Relaxed crystal structures

BaP10 (Cmc21), relaxed in HSE06:
{"group": "Cmc2_1", "cell": {"a": 6.463, "b": 12.921, "c": 12.105}, "sites": [["Ba", "4a", 0, 0.1889, 0], ["P", "4a", 0, 0.0638, 0.4515], ["P", "4a", 0, 0.0906, 0.7286], ["P", "4a", 0, 0.185, 0.5787], ["P", "4a", 0, 0.3873, 0.4013], ["P", "4a", 0, 0.4089, 0.2245], ["P", "4a", 0, 0.4515, 0.9443], ["P", "8b", 0.2449, 0.3787, 0.8458], ["P", "8b", 0.2491, 0.0221, 0.1938]]}

K5BaTaP4 (Cc), relaxed in HSE06:
{"group": "Cc", "cell": {"a": 10.141, "b": 17.695, "c": 7.962, "beta": 91.6}, "sites": [["K", "4a", 0, 0.0305, 0], ["K", "4a", 0.0078, 0.3605, 0.3272], ["K", "4a", 0.2295, 0.4297, 0.7977], ["K", "4a", 0.2876, 0.0698, 0.3421], ["K", "4a", 0.298, 0.2663, 0.5007], ["Ba", "4a", 0.202, 0.2343, 0.0081], ["Ta", "4a", 0.0049, 0.1672, 0.6088], ["P", "4a", 0.0012, 0.296, 0.711], ["P", "4a", 0.0102, 0.1719, 0.3078], ["P", "4a", 0.1976, 0.1049, 0.7219], ["P", "4a", 0.3054, 0.3951, 0.1889]]}

BaMg2Sb2 (P-3m1), relaxed in HSE06:
{"group": "P-3m1", "cell": {"a": 4.785, "c": 8.18}, "sites": [["Ba", "1a", 0, 0, 0], ["Mg", "2d", "1/3", "2/3", 0.3763], ["Sb", "2d", "1/3", "2/3", 0.7314]]}

Ba3Sn2 (P43212), relaxed in HSE06:
{"group": "P4_32_12", "cell": {"a": 6.685, "c": 17.982}, "sites": [["Ba", "4a", 0.1761, 0.1761, 0], ["Ba", "8b", 0.0843, 0.3418, 0.3867], ["Sn", "8b", 0.0862, 0.1709, 0.7975]]}

Ba3Sn2 (R-3), relaxed in HSE06:
{"group": "R-3", "cell": {"a": 10.958, "c": 19.611}, "sites": [["Ba", "3b", 0, 0, 0.5], ["Ba", "6c", 0, 0, 0.2993], ["Ba", "18f", 0.2458, 0.977, 0.0913], ["Sn", "18f", 0.5684, 0.9791, 0.064]]}

Ba3P2 (I-42d), relaxed in HSE06:
{"group": "I-42d", "cell": {"a": 9.839, "c": 29.443}, "sites": [["Ba", "16e", 0.0592, 0.1908, 0.0645], ["Ba", "16e", 0.0671, 0.1912, 0.3897], ["Ba", "16e", 0.0848, 0.1625, 0.7307], ["P", "8c", 0, 0, 0.1644], ["P", "8d", 0.378, 0.25, 0.125], ["P", "16e", 0.1423, 0.2379, 0.2878]]}

Ba6BiP3 (P21/m), relaxed in HSE06:
{"group": "P2_1/m", "cell": {"a": 13.036, "b": 4.872, "c": 13.441, "beta": 107.55}, "sites": [["Ba", "2e", 0.0331, 0.25, 0.3986], ["Ba", "2e", 0.103, 0.25, 0.9434], ["Ba", "2e", 0.3772, 0.25, 0.545], ["Ba", "2e", 0.5778, 0.25, 0.9127], ["Ba", "2e", 0.7019, 0.25, 0.2405], ["Ba", "2e", 0.7821, 0.25, 0.7275], ["Bi", "2e", 0.4389, 0.25, 0.2989], ["P", "2e", 0.0448, 0.25, 0.1688], ["P", "2e", 0.3361, 0.25, 0.9115], ["P", "2e", 0.8176, 0.25, 0.4933]]}
